Relaxed point defects in CsZn3CdGa3Al2Se9Te3 (P1)

Each is one defect in a periodic cell, named by the atoms that it adds and removes. Nearby atoms may have rearranged, and its site needn't be the most stable one. Unless it was free, the lattice is the bulk crystal's, which may come from another functional.

Zn in place of one Te atom (Al6Cd3Cs3Ga9Se27Te8Zn10, charge -1, atomic moments summing to 0.5 μB), relaxed in r2SCAN+rVV10:
66
Lattice="-5.4308 4.8465 7.7664 6.2613 -3.6694 7.821 8.8824 12.1461 -7.8346" pbc="T T T"
Ga 7.902 9.012 -4.379
Zn 6.195 14.11 -2.676
Se 8.741 10.217 -2.42
Se 5.351 11.921 -1.838
Al 10.535 8.878 -1.586
Se 4.636 5.246 -1.408
Se 9.585 6.908 -0.699
Ga 3.477 12.361 -0.41
Cs 6.192 8.343 -0.107
Cd 2.713 5.559 0.378
Te 2.761 10.018 0.543
Te 11.681 9.995 0.54
Te 7.818 11.622 1.022
Te 1.743 3.07 1.134
Te 7.144 5.071 1.7
Te 4.46 13.693 1.674
Ga 0.819 10.473 2.33
Ga 9.751 10.477 2.326
Ga 3.814 1.867 2.489
Se 3.691 6.841 2.472
Se 12.572 6.85 2.502
Se -0.074 8.329 2.862
Se 8.869 8.314 2.865
Se 2.602 -0.186 3.012
Al 0.012 3.584 2.974
Al 8.885 3.611 3.037
Al 6.168 12.104 2.984
Se -0.937 1.492 3.544
Ga 5.225 5.298 3.476
Se 5.303 9.978 3.513
Se 7.981 1.497 3.562
Zn 1.756 7.144 3.962
Zn 10.647 7.135 4.031
Se 1.648 11.74 4.212
Se 10.567 11.79 4.182
Se 4.317 3.29 4.451
Zn -1.808 8.816 4.558
Zn 7.177 8.766 4.589
Zn 0.902 0.261 4.657
Se 0.897 4.911 4.758
Se 9.817 4.899 4.84
Se 7.051 13.388 4.803
Zn 3.538 10.382 5.141
Zn 6.249 1.945 5.241
Se -2.817 6.623 5.293
Se 6.14 6.608 5.364
Se 2.726 8.212 5.928
Se 5.429 -0.273 6.038
Al 7.881 5.233 6.236
Al -0.985 5.325 6.189
Se 8.12 10.109 6.405
Se 1.876 1.593 6.457
Se -2.029 3.35 7.054
Se 6.951 3.279 7.166
Ga 0.748 8.467 7.292
Ga 3.537 0.2 7.427
Cs 3.365 4.824 7.695
Cd -0.066 2.003 8.192
Cd 6.182 10.449 8.162
Zn -0.331 6.543 8.294
Te 5.144 7.953 8.867
Te 4.537 1.515 9.498
Se 0.906 3.28 10.264
Ga 2.544 1.766 11.179
Zn -1.009 3.513 11.842
Cs 0.877 1.154 15.47

Zn in place of one Te atom (Al6Cd3Cs3Ga9Se27Te8Zn10, charge -3, atomic moments summing to 0.5 μB), loosely relaxed in r2SCAN+rVV10:
66
Lattice="-5.4308 4.8465 7.7664 6.2613 -3.6694 7.821 8.8824 12.1461 -7.8346" pbc="T T T"
Ga 7.949 9.137 -4.277
Se 7.086 7.149 -3.403
Zn 6.199 14.01 -2.626
Se 8.902 10.393 -2.397
Se 5.376 11.837 -1.81
Se 4.508 5.105 -1.584
Al 10.636 9.011 -1.495
Se 9.71 7 -0.631
Ga 3.465 12.286 -0.418
Cs 6.182 8.435 -0.157
Cd 2.648 5.576 0.243
Te 2.711 9.982 0.448
Te 11.763 10.253 0.558
Te 7.859 11.638 1.095
Te 1.48 3.223 1.183
Te 7.182 5.151 1.606
Te 4.436 13.667 1.685
Ga 3.484 2.068 2.348
Se 3.54 6.849 2.399
Ga 9.836 10.481 2.356
Se 12.618 6.926 2.493
Se -0.597 7.503 2.553
Ga 0.841 10.009 2.742
Se 2.689 -0.128 2.865
Al 8.951 3.547 2.901
Se 8.885 8.331 2.87
Al 6.168 12.141 3.015
Al -0.241 3.738 3.181
Ga 5.201 5.402 3.339
Se 8.042 1.443 3.475
Se -0.893 1.498 3.611
Se 5.254 10.037 3.575
Zn 1.468 7.093 3.852
Zn 10.681 7.145 4.003
Se 4.403 3.296 4.215
Se 10.55 11.665 4.317
Zn -1.894 8.454 4.429
Zn 1.059 0.37 4.638
Zn 7.174 8.824 4.571
Se 9.782 4.891 4.707
Se 7.073 13.474 4.789
Se 0.866 4.907 4.983
Zn 6.299 1.864 5.092
Zn 3.464 10.568 5.191
Se 6.11 6.629 5.262
Se -2.969 6.516 5.546
Se 2.567 8.265 5.78
Se 5.414 -0.221 5.969
Al 7.89 5.268 6.136
Al -1.12 5.231 6.297
Se 1.956 1.707 6.407
Se 8.116 10.086 6.434
Se 6.914 3.284 6.98
Se -2.028 3.224 7.151
Ga 0.75 8.665 7.28
Ga 3.811 0.688 7.614
Cs 3.481 4.773 7.644
Cs 9.671 13.278 7.669
Cd 0.085 1.985 8.209
Cd 6.201 10.362 8.253
Te 0.022 6.387 8.386
Te 5.27 7.841 8.896
Zn 4.627 1.654 9.67
Se 1.062 3.107 10.349
Ga 2.811 1.525 11.266
Zn -0.9 3.552 11.755

Zn in place of one Cs atom (Al6Cd3Cs2Ga9Se27Te9Zn10, charge +1), loosely relaxed in r2SCAN+rVV10:
66
Lattice="-5.4308 4.8465 7.7664 6.2613 -3.6694 7.821 8.8824 12.1461 -7.8346" pbc="T T T"
Ga 7.882 9.018 -4.388
Zn 6.193 14.025 -2.644
Se 8.779 10.261 -2.457
Se 5.355 11.879 -1.805
Al 10.549 8.907 -1.577
Se 4.611 5.261 -1.339
Se 9.59 6.961 -0.664
Ga 3.462 12.366 -0.41
Ga 6.249 3.869 -0.348
Cs 6.198 8.423 -0.148
Cd 2.651 5.683 0.368
Te 2.744 10.031 0.552
Te 11.665 10.039 0.57
Te 1.666 3.129 1.034
Te 7.828 11.635 1.059
Te 4.449 13.682 1.689
Te 7.227 5.184 1.754
Ga 3.617 1.926 2.24
Ga 0.792 10.508 2.315
Ga 9.739 10.484 2.379
Se 12.546 6.845 2.493
Se 3.651 6.917 2.465
Se 2.705 -0.168 2.926
Al -0.1 3.615 2.892
Se -0.046 8.339 2.893
Se 8.864 8.326 2.885
Al 6.144 12.104 3.006
Al 8.928 3.579 3.058
Ga 5.277 5.519 3.449
Se -0.935 1.512 3.529
Se 5.278 9.988 3.542
Se 8.026 1.469 3.617
Zn 10.646 7.143 4.037
Zn 1.834 7.396 4.023
Se 4.524 3.232 4.155
Se 1.627 11.757 4.212
Se 10.595 11.748 4.252
Zn 0.9 0.213 4.518
Zn -1.748 8.82 4.579
Zn 7.178 8.806 4.601
Se 0.838 4.991 4.708
Se 7.056 13.409 4.808
Se 9.791 4.91 4.853
Zn 3.536 10.448 5.177
Zn 2.458 3.331 5.331
Zn 6.431 1.868 5.363
Se -2.756 6.625 5.366
Se 6.106 6.66 5.399
Se 5.436 -0.264 6.06
Se 2.737 8.269 6.057
Al 7.859 5.268 6.244
Al -1.062 5.239 6.287
Se 8.094 10.116 6.438
Se 1.749 1.442 6.547
Se -2.05 3.282 7.1
Se 6.85 3.347 7.198
Ga 3.624 0.198 7.511
Cs 9.676 13.232 7.644
Cd 6.126 10.367 8.199
Te 0.205 6.305 8.341
Cd -0.152 2.063 8.428
Te 5.067 7.847 8.826
Te 4.507 1.647 9.512
Se 0.998 3.28 10.389
Ga 2.559 1.714 11.291
Zn -0.958 3.475 11.868

Zn in place of one Ga atom (Al6Cd3Cs3Ga8Se27Te9Zn10, charge -1), relaxed in r2SCAN+rVV10:
66
Lattice="-5.4308 4.8465 7.7664 6.2613 -3.6694 7.821 8.8824 12.1461 -7.8346" pbc="T T T"
Ga 7.908 9.019 -4.369
Zn 6.228 14.061 -2.66
Se 8.773 10.25 -2.44
Se 5.353 11.889 -1.819
Al 10.539 8.89 -1.588
Se 4.611 5.254 -1.356
Se 9.581 6.926 -0.693
Ga 3.471 12.351 -0.404
Cs 6.189 8.396 -0.138
Cd 2.661 5.591 0.41
Te 2.739 10.011 0.538
Te 11.68 10.001 0.542
Te 7.832 11.624 1.048
Te 1.631 3.125 1.059
Te 7.19 5.157 1.726
Te 4.451 13.674 1.677
Ga 0.809 10.472 2.332
Ga 9.768 10.479 2.344
Zn 3.556 1.979 2.407
Se 12.57 6.849 2.508
Se 3.651 6.87 2.494
Se 2.632 -0.206 2.879
Se -0.081 8.327 2.875
Se 8.87 8.325 2.877
Al -0.012 3.603 2.975
Al 8.893 3.589 3.036
Al 6.166 12.105 2.999
Se -0.913 1.488 3.547
Ga 5.208 5.329 3.462
Se 5.293 9.978 3.52
Se 8.021 1.474 3.589
Zn 1.721 7.14 4.005
Zn 10.648 7.142 4.034
Se 1.646 11.743 4.21
Se 10.585 11.74 4.228
Se 4.365 3.271 4.3
Zn 0.99 0.265 4.573
Zn -1.784 8.797 4.592
Zn 7.173 8.778 4.595
Se 0.857 4.908 4.792
Se 9.803 4.903 4.83
Se 7.051 13.395 4.808
Zn 6.226 1.926 5.196
Zn 3.538 10.389 5.154
Se -2.83 6.62 5.345
Se 6.13 6.622 5.356
Se 5.402 -0.279 6.01
Se 2.679 8.232 5.975
Al 7.863 5.235 6.223
Al -1.053 5.264 6.209
Se 1.886 1.587 6.431
Se 8.114 10.104 6.418
Se -2.041 3.294 7.084
Se 6.922 3.278 7.122
Ga 3.537 0.204 7.424
Ga 0.783 8.642 7.4
Cs 3.494 4.744 7.618
Cs 9.739 13.274 7.662
Cd -0.02 1.996 8.201
Cd 6.173 10.454 8.17
Te 0.052 6.336 8.335
Te 5.141 7.951 8.855
Te 4.499 1.518 9.522
Se 0.927 3.213 10.319
Ga 2.536 1.723 11.242
Zn -1.042 3.526 11.81

Zn in place of one Al atom (Al5Cd3Cs3Ga9Se27Te9Zn10, charge -1), relaxed in r2SCAN+rVV10:
66
Lattice="-5.4308 4.8465 7.7664 6.2613 -3.6694 7.821 8.8824 12.1461 -7.8346" pbc="T T T"
Ga 7.905 9.019 -4.369
Zn 6.257 14.045 -2.687
Se 8.78 10.249 -2.446
Se 5.35 11.88 -1.811
Al 10.543 8.901 -1.58
Se 4.61 5.266 -1.37
Se 9.586 6.934 -0.69
Ga 6.216 3.835 -0.366
Ga 3.47 12.354 -0.414
Cs 6.19 8.411 -0.144
Cd 2.669 5.583 0.406
Te 2.733 10.013 0.537
Te 11.685 10.006 0.543
Te 1.625 3.114 1.041
Te 7.839 11.625 1.049
Te 7.195 5.171 1.729
Te 4.45 13.676 1.676
Ga 3.525 2.006 2.345
Ga 0.807 10.466 2.339
Ga 9.78 10.487 2.351
Se 12.559 6.832 2.502
Se 3.623 6.878 2.499
Se 2.668 -0.162 2.915
Se -0.073 8.318 2.877
Se 8.871 8.329 2.877
Zn -0.042 3.591 3.022
Al 8.898 3.585 3.034
Al 6.169 12.106 2.994
Ga 5.202 5.363 3.434
Se -0.95 1.425 3.511
Se 5.286 9.983 3.527
Se 8.03 1.465 3.576
Zn 10.651 7.15 4.035
Zn 1.683 7.097 4.051
Se 1.644 11.743 4.21
Se 10.597 11.748 4.226
Se 4.39 3.241 4.255
Zn 0.908 0.311 4.582
Zn -1.78 8.774 4.589
Zn 7.168 8.776 4.587
Se 9.8 4.903 4.826
Se 7.051 13.408 4.799
Se 0.892 4.911 4.854
Zn 6.274 1.894 5.21
Zn 3.532 10.396 5.166
Se -2.826 6.611 5.338
Se 6.113 6.608 5.353
Se 5.403 -0.267 6.045
Se 2.676 8.239 5.992
Al -1.043 5.247 6.178
Al 7.863 5.235 6.219
Se 1.88 1.591 6.419
Se 8.104 10.1 6.413
Se -2.049 3.294 7.077
Se 6.919 3.278 7.118
Ga 3.524 0.237 7.465
Cs 3.485 4.725 7.635
Cs 9.724 13.275 7.653
Cd -0.024 2.002 8.185
Cd 6.165 10.441 8.169
Te 0.049 6.353 8.35
Te 5.136 7.936 8.851
Te 4.516 1.546 9.51
Se 0.926 3.209 10.312
Ga 2.57 1.718 11.208
Zn -0.984 3.519 11.834

Ga in place of one Se atom (Al6Cd3Cs3Ga10Se26Te9Zn9, charge +1), relaxed in r2SCAN+rVV10:
66
Lattice="-5.4308 4.8465 7.7664 6.2613 -3.6694 7.821 8.8824 12.1461 -7.8346" pbc="T T T"
Ga 7.934 9.001 -4.383
Zn 6.211 14.064 -2.638
Se 8.825 10.249 -2.477
Se 5.414 11.854 -1.819
Al 10.584 8.882 -1.623
Se 4.67 5.291 -1.359
Se 9.644 6.923 -0.708
Ga 3.547 12.272 -0.388
Cs 6.339 8.406 -0.307
Ga 6.222 3.838 -0.247
Cd 2.481 5.391 -0.046
Te 11.702 9.992 0.524
Te 2.811 9.872 0.578
Te 7.833 11.556 1.034
Te 1.616 3.117 1.154
Te 7.348 5.206 1.687
Te 4.493 13.606 1.689
Ga 0.808 10.471 2.272
Ga 9.791 10.458 2.343
Ga 3.583 2.011 2.451
Se 12.624 6.846 2.492
Se -0.29 8.406 2.807
Se 2.67 -0.153 2.921
Ga 3.591 7.564 2.864
Se 8.925 8.292 2.88
Al 8.947 3.583 3.02
Al -0.094 3.667 3.049
Al 6.136 11.97 2.954
Ga 5.274 5.631 3.26
Se -0.925 1.518 3.554
Se 7.957 1.525 3.598
Se 5.266 9.771 3.595
Zn 10.714 7.116 4.029
Zn 1.403 7.374 4.082
Se 4.387 3.443 4.189
Se 1.669 11.703 4.164
Se 10.584 11.736 4.227
Zn 0.955 0.307 4.608
Zn 7.286 8.675 4.648
Zn -1.879 8.842 4.601
Se 7.058 13.301 4.745
Se 9.864 4.865 4.827
Se 0.84 5.026 4.797
Zn 6.141 1.991 5.16
Zn 3.501 10.378 5.213
Se -2.87 6.646 5.362
Se 6.192 6.599 5.405
Se 5.391 -0.224 6.005
Se 2.625 8.206 6.018
Al 7.925 5.199 6.198
Al -1.104 5.286 6.22
Se 1.879 1.621 6.435
Se 8.186 10.028 6.443
Se -2.042 3.305 7.1
Se 6.839 3.313 7.135
Ga 3.509 0.204 7.422
Cs 3.448 4.765 7.627
Cs 9.712 13.232 7.635
Cd -0.048 1.956 8.211
Cd 6.228 10.452 8.162
Te 0.025 6.354 8.38
Te 5.165 7.964 8.803
Te 4.479 1.536 9.518
Se 0.918 3.214 10.302
Ga 2.514 1.724 11.247
Zn -0.997 3.461 11.829

Ga in place of one Se atom (Al6Cd3Cs3Ga10Se26Te9Zn9, charge +3), loosely relaxed in r2SCAN+rVV10:
66
Lattice="-5.4308 4.8465 7.7664 6.2613 -3.6694 7.821 8.8824 12.1461 -7.8346" pbc="T T T"
Ga 7.921 9.074 -4.396
Zn 6.229 14.081 -2.665
Se 8.803 10.27 -2.466
Se 5.405 11.879 -1.843
Al 10.546 8.889 -1.603
Se 4.691 5.306 -1.441
Se 9.58 6.913 -0.695
Cs 6.283 8.516 -0.367
Ga 3.576 12.424 -0.444
Ga 6.191 3.809 -0.35
Cd 2.546 5.365 -0.053
Te 11.681 9.975 0.54
Te 2.711 10.053 0.575
Te 7.845 11.608 1.017
Te 1.659 3.124 1.164
Te 7.221 5.263 1.652
Te 4.468 13.705 1.668
Ga 9.78 10.488 2.334
Ga 0.739 10.569 2.336
Ga 3.577 1.905 2.389
Se 12.586 6.879 2.475
Ga 3.676 8.095 2.569
Se 8.886 8.302 2.82
Se -0.128 8.37 2.768
Se 2.665 -0.211 2.922
Al 6.162 12.107 2.911
Al -0.098 3.627 3.039
Al 8.949 3.607 3.041
Se -0.916 1.485 3.538
Se 7.995 1.519 3.578
Ga 5.693 4.963 3.649
Se 5.29 9.908 3.586
Zn 10.683 7.187 3.999
Se 10.578 11.736 4.233
Se 1.642 11.782 4.181
Se 4.317 3.214 4.329
Zn 1.239 7.226 4.301
Zn -1.825 8.782 4.542
Zn 0.96 0.301 4.617
Zn 7.286 8.676 4.575
Se 9.826 4.921 4.829
Se 7.038 13.315 4.779
Se 0.847 4.908 4.862
Zn 3.467 10.442 5.183
Zn 6.239 1.812 5.25
Se 6.122 6.55 5.377
Se -2.841 6.65 5.354
Se 2.664 8.208 5.947
Se 5.41 -0.328 6.054
Al -1.132 5.241 6.239
Al 7.928 5.186 6.253
Se 1.916 1.607 6.431
Se 8.103 10.031 6.396
Se -2.064 3.28 7.119
Se 6.873 3.279 7.15
Ga 3.513 0.172 7.442
Cs 9.694 13.264 7.611
Cs 3.449 4.708 7.721
Cd -0.013 1.99 8.196
Cd 6.198 10.477 8.165
Te 0.061 6.34 8.367
Te 5.092 7.973 8.797
Te 4.495 1.515 9.53
Se 0.931 3.221 10.314
Ga 2.517 1.713 11.246
Zn -0.989 3.435 11.835

Ga in place of one Se atom (Al6Cd3Cs3Ga10Se26Te9Zn9, charge -1), loosely relaxed in r2SCAN+rVV10:
66
Lattice="-5.4308 4.8465 7.7664 6.2613 -3.6694 7.821 8.8824 12.1461 -7.8346" pbc="T T T"
Ga 7.934 9.003 -4.379
Zn 6.221 14.047 -2.671
Se 8.813 10.272 -2.469
Se 5.375 11.869 -1.818
Al 10.562 8.89 -1.612
Se 4.698 5.179 -1.545
Se 9.617 6.936 -0.701
Ga 3.482 12.296 -0.387
Ga 6.225 3.868 -0.281
Cs 6.247 8.326 -0.218
Cd 2.952 6.02 0.186
Te 11.681 9.996 0.532
Te 2.788 9.942 0.588
Te 7.81 11.552 1.039
Te 1.733 3.411 1.102
Te 4.485 13.631 1.685
Te 7.229 5.183 1.786
Ga 9.766 10.45 2.344
Ga 0.798 10.456 2.321
Ga 3.536 2.074 2.395
Ga 3.334 6.791 2.527
Se 12.609 6.857 2.515
Se -0.198 8.343 2.805
Se 2.644 -0.115 2.876
Se 8.892 8.302 2.899
Al 8.906 3.587 3.03
Al 0 3.701 3.015
Al 6.138 12.009 2.993
Se 7.987 1.467 3.517
Se -0.899 1.559 3.512
Ga 5.159 5.509 3.461
Se 5.274 9.872 3.563
Zn 10.675 7.104 4.04
Zn 1.628 7.33 4.06
Se 1.67 11.733 4.196
Se 10.581 11.725 4.219
Se 4.407 3.254 4.277
Zn -1.87 8.746 4.517
Zn 0.949 0.321 4.582
Zn 7.217 8.758 4.65
Se 9.829 4.872 4.846
Se 7.052 13.371 4.759
Se 0.795 5.001 4.855
Zn 6.239 1.882 5.147
Zn 3.514 10.354 5.198
Se -2.91 6.604 5.351
Se 6.198 6.657 5.454
Se 5.391 -0.305 6.011
Se 2.652 8.23 6.076
Al 7.881 5.213 6.237
Al -1.132 5.262 6.23
Se 1.879 1.601 6.438
Se 8.171 10.116 6.441
Se 6.881 3.246 7.043
Se -2.074 3.269 7.097
Ga 3.529 0.203 7.426
Cs 3.499 4.797 7.585
Cs -5.364 4.89 7.749
Cd -0.061 1.934 8.189
Cd 6.21 10.468 8.17
Te 0.001 6.36 8.36
Te 5.171 7.986 8.856
Te 4.49 1.546 9.509
Se 0.904 3.188 10.284
Ga 2.517 1.702 11.227
Zn -1.026 3.503 11.795

Ga in place of one Se atom (Al6Cd3Cs3Ga10Se26Te9Zn9, charge -3), loosely relaxed in r2SCAN+rVV10:
66
Lattice="-5.4308 4.8465 7.7664 6.2613 -3.6694 7.821 8.8824 12.1461 -7.8346" pbc="T T T"
Ga 7.962 8.941 -4.426
Zn 6.182 14.007 -2.615
Se 8.826 10.247 -2.498
Se 5.394 11.866 -1.828
Al 10.589 8.904 -1.629
Se 4.609 5.224 -1.384
Ga 3.041 11.753 -0.826
Se 9.671 6.962 -0.663
Ga 6.24 3.897 -0.272
Cs 6.323 8.346 -0.22
Cs 3.442 16.826 -0.054
Cd 2.607 5.654 0.31
Te 11.703 10.047 0.502
Te 1.513 3.073 0.971
Te 7.831 11.595 1.05
Te 3.02 9.252 1.131
Te 4.306 13.359 1.523
Te 7.328 5.184 1.769
Ga 3.491 2.098 2.346
Ga 9.776 10.468 2.342
Ga 3.21 6.848 2.415
Ga 0.946 10.31 2.392
Se 12.641 6.819 2.473
Se 2.633 -0.107 2.877
Se -0.267 8.308 2.929
Se 8.932 8.328 2.917
Al -0.05 3.644 2.98
Al 6.089 12.109 2.96
Al 9.005 3.63 3.097
Ga 5.216 5.855 3.358
Se -0.948 1.532 3.549
Se 7.997 1.539 3.554
Se 5.34 9.978 3.642
Zn 10.765 7.116 4.03
Se 4.35 3.49 4.089
Zn 1.597 7.207 4.082
Se 10.611 11.76 4.199
Se 1.65 11.717 4.277
Zn 0.931 0.306 4.584
Zn -1.879 8.818 4.621
Zn 7.248 8.864 4.693
Se 7.067 13.459 4.716
Se 0.749 4.908 4.851
Se 9.909 4.929 4.904
Zn 6.169 2.14 5.068
Zn 3.532 10.392 5.226
Se -2.927 6.605 5.358
Se 6.294 6.728 5.477
Se 5.392 -0.122 5.935
Se 2.641 8.237 6.063
Al -1.162 5.241 6.229
Se 1.868 1.64 6.417
Se 8.232 10.289 6.363
Al 8.112 5.496 6.483
Se 6.912 3.411 6.961
Se -2.112 3.277 7.135
Ga 3.536 0.252 7.39
Cs 3.58 4.87 7.524
Cd 6.299 10.424 8.087
Cd -0.064 1.97 8.189
Te -0.005 6.369 8.338
Te 5.316 7.951 8.943
Te 4.509 1.582 9.479
Se 0.934 3.232 10.271
Ga 2.536 1.729 11.21
Zn -1.011 3.568 11.785

Ga in place of one Se atom (Al6Cd3Cs3Ga10Se26Te9Zn9, charge +2, atomic moments summing to 0.6 μB), loosely relaxed in r2SCAN+rVV10:
66
Lattice="-5.4308 4.8465 7.7664 6.2613 -3.6694 7.821 8.8824 12.1461 -7.8346" pbc="T T T"
Ga 7.943 9.037 -4.388
Zn 6.215 14.064 -2.646
Se 8.834 10.264 -2.476
Se 5.42 11.853 -1.818
Al 10.581 8.892 -1.606
Se 4.672 5.288 -1.436
Se 9.631 6.928 -0.689
Ga 3.57 12.3 -0.388
Ga 6.185 3.83 -0.298
Cs 6.312 8.455 -0.343
Cd 2.471 5.337 -0.14
Te 11.705 9.993 0.54
Te 2.782 9.912 0.583
Te 7.846 11.569 1.023
Te 1.611 3.111 1.13
Te 7.259 5.243 1.663
Te 4.501 13.64 1.686
Ga 0.806 10.516 2.294
Ga 9.789 10.463 2.343
Ga 3.563 1.99 2.415
Se 12.615 6.863 2.494
Se -0.183 8.377 2.771
Se 2.676 -0.167 2.916
Ga 3.717 7.759 2.946
Se 8.91 8.29 2.858
Al 6.167 12.033 2.935
Al -0.102 3.645 3.03
Al 8.913 3.607 3.025
Ga 5.304 5.493 3.397
Se -0.924 1.503 3.55
Se 7.971 1.513 3.557
Se 5.305 9.823 3.623
Zn 10.704 7.153 4.025
Se 4.351 3.393 4.216
Zn 1.292 7.285 4.234
Se 1.665 11.741 4.175
Se 10.578 11.731 4.234
Zn -1.86 8.793 4.537
Zn 0.967 0.317 4.607
Zn 7.316 8.673 4.644
Se 9.832 4.892 4.821
Se 0.847 4.953 4.83
Se 7.059 13.306 4.764
Zn 6.164 1.93 5.148
Zn 3.502 10.433 5.205
Se -2.856 6.641 5.35
Se 6.167 6.605 5.423
Se 5.398 -0.249 6.007
Se 2.659 8.212 5.984
Al 7.914 5.182 6.216
Al -1.122 5.256 6.228
Se 1.899 1.625 6.432
Se 8.175 10.018 6.451
Se -2.057 3.289 7.111
Se 6.827 3.284 7.11
Ga 3.515 0.198 7.423
Cs 9.703 13.229 7.622
Cs 3.444 4.734 7.667
Cd -0.032 1.964 8.198
Cd 6.227 10.457 8.175
Te 0.031 6.351 8.366
Te 5.132 7.966 8.823
Te 4.485 1.53 9.521
Se 0.923 3.208 10.303
Ga 2.513 1.708 11.242
Zn -0.992 3.448 11.826

Ga in place of one Se atom (Al6Cd3Cs3Ga10Se26Te9Zn9, charge -2, atomic moments summing to 0.5 μB), relaxed in r2SCAN+rVV10:
66
Lattice="-5.4308 4.8465 7.7664 6.2613 -3.6694 7.821 8.8824 12.1461 -7.8346" pbc="T T T"
Ga 7.916 8.982 -4.379
Zn 6.206 14.021 -2.655
Se 8.799 10.259 -2.465
Se 5.351 11.872 -1.806
Al 10.56 8.896 -1.608
Se 4.648 5.175 -1.458
Se 9.62 6.931 -0.718
Ga 3.381 12.254 -0.407
Ga 6.241 3.87 -0.279
Cs 6.234 8.289 -0.179
Cs 3.479 16.954 -0.108
Cd 2.864 5.826 0.386
Te 11.68 10.005 0.536
Te 2.888 9.839 0.675
Te 1.643 3.226 1.031
Te 7.805 11.567 1.045
Te 4.457 13.62 1.682
Te 7.249 5.163 1.792
Ga 0.836 10.408 2.316
Ga 9.756 10.453 2.346
Ga 3.528 2.062 2.376
Ga 3.451 7.202 2.407
Se 12.592 6.841 2.515
Se -0.219 8.33 2.823
Se 2.646 -0.134 2.884
Se 8.888 8.307 2.905
Al 8.924 3.591 3.047
Al 0 3.662 2.994
Al 6.141 12.049 3.011
Ga 5.094 5.705 3.382
Se -0.915 1.534 3.528
Se 7.994 1.478 3.544
Se 5.297 9.91 3.571
Zn 1.693 7.3 3.977
Zn 10.67 7.105 4.055
Se 4.381 3.343 4.188
Se 1.656 11.708 4.211
Se 10.59 11.73 4.214
Zn 0.944 0.296 4.586
Zn -1.85 8.765 4.555
Zn 7.207 8.764 4.67
Se 0.809 4.984 4.809
Se 7.065 13.407 4.78
Se 9.853 4.868 4.867
Zn 6.197 1.974 5.113
Zn 3.509 10.321 5.189
Se -2.897 6.591 5.348
Se 6.252 6.655 5.49
Se 5.393 -0.249 5.993
Se 2.642 8.199 6.063
Al -1.105 5.25 6.207
Al 7.924 5.203 6.294
Se 1.873 1.605 6.43
Se 8.154 10.195 6.402
Se 6.895 3.232 7.052
Se -2.072 3.272 7.092
Ga 3.527 0.207 7.414
Cs 3.545 4.815 7.543
Cd 6.209 10.455 8.15
Cd -0.062 1.941 8.193
Te 0.015 6.347 8.346
Te 5.196 7.969 8.877
Te 4.497 1.536 9.497
Se 0.915 3.194 10.284
Ga 2.528 1.705 11.222
Zn -1.015 3.516 11.806

Ga in place of one Te atom (Al6Cd3Cs3Ga10Se27Te8Zn9, charge +1), loosely relaxed in r2SCAN+rVV10:
66
Lattice="-5.4308 4.8465 7.7664 6.2613 -3.6694 7.821 8.8824 12.1461 -7.8346" pbc="T T T"
Ga 7.904 9.034 -4.409
Zn 6.198 14.069 -2.703
Se 8.795 10.297 -2.507
Se 5.371 11.889 -1.846
Al 10.522 8.903 -1.62
Se 4.79 5.142 -1.524
Se 9.577 6.916 -0.738
Ga 3.493 12.347 -0.434
Cs 6.293 8.469 -0.246
Cd 2.952 6.069 -0.095
Cs 0.02 0.042 0.002
Te 2.743 9.971 0.506
Te 11.639 9.997 0.535
Te 7.817 11.635 1.03
Te 7.215 5.159 1.696
Te 4.448 13.67 1.659
Ga 2.091 3.84 2.086
Ga 3.654 2.038 2.306
Ga 0.83 10.484 2.303
Ga 9.731 10.481 2.336
Se 3.259 6.065 2.518
Se 12.568 6.867 2.478
Se -0.062 8.301 2.779
Se 2.661 -0.093 2.863
Se 8.864 8.307 2.859
Al 8.952 3.578 3.018
Al -0.18 3.768 3.016
Al 6.132 12.072 2.969
Se -0.927 1.567 3.468
Ga 5.33 5.138 3.492
Se 5.252 9.918 3.46
Se 8.061 1.457 3.56
Zn 10.665 7.16 4.012
Zn 1.513 7.122 4.143
Se 1.647 11.75 4.177
Se 10.529 11.733 4.245
Se 4.498 3.092 4.392
Zn -1.785 8.688 4.48
Zn 7.162 8.792 4.547
Zn 0.947 0.357 4.556
Se 9.795 4.899 4.828
Se 7.024 13.398 4.767
Se 0.7 4.925 4.952
Zn 3.534 10.394 5.11
Zn 6.358 1.745 5.257
Se 6.072 6.597 5.295
Se -2.909 6.654 5.411
Se 2.741 8.177 5.929
Se 5.405 -0.35 6.118
Al 7.837 5.259 6.182
Al -1.208 5.251 6.325
Se 1.864 1.627 6.425
Se 8.106 10.069 6.392
Se -2.133 3.246 7.116
Se 6.909 3.263 7.124
Ga 3.464 0.193 7.431
Ga 0.892 8.573 7.415
Cs 3.519 4.755 7.6
Cd 6.182 10.475 8.143
Cd -0.05 2.006 8.206
Te 0.129 6.277 8.376
Te 5.163 7.951 8.816
Te 4.378 1.592 9.517
Se 0.883 3.244 10.333
Ga 2.44 1.723 11.289
Zn -1.042 3.522 11.836
